Relaxed crystal structures

ZrMoSb (Pnma), relaxed in r2SCAN:
{"group": "Pnma", "cell": {"a": 6.988, "b": 4.197, "c": 8.277}, "sites": [["Zr", "4c", 0.0511, 0.25, 0.6738], ["Mo", "4c", 0.1075, 0.25, 0.0354], ["Sb", "4c", 0.2361, 0.25, 0.3512]]}

Zr2Mo3Ge4 (P21/c), no spin, relaxed in r2SCAN:
{"group": "P2_1/c", "cell": {"a": 6.842, "b": 6.874, "c": 6.755, "beta": 109.79}, "sites": [["Zr", "4e", 0.308, 0.6691, 0.9437], ["Mo", "2a", 0, 0, 0], ["Mo", "4e", 0.2566, 0.3431, 0.2507], ["Ge", "4e", 0.0022, 0.3625, 0.8654], ["Ge", "4e", 0.4124, 0.0446, 0.147]]}
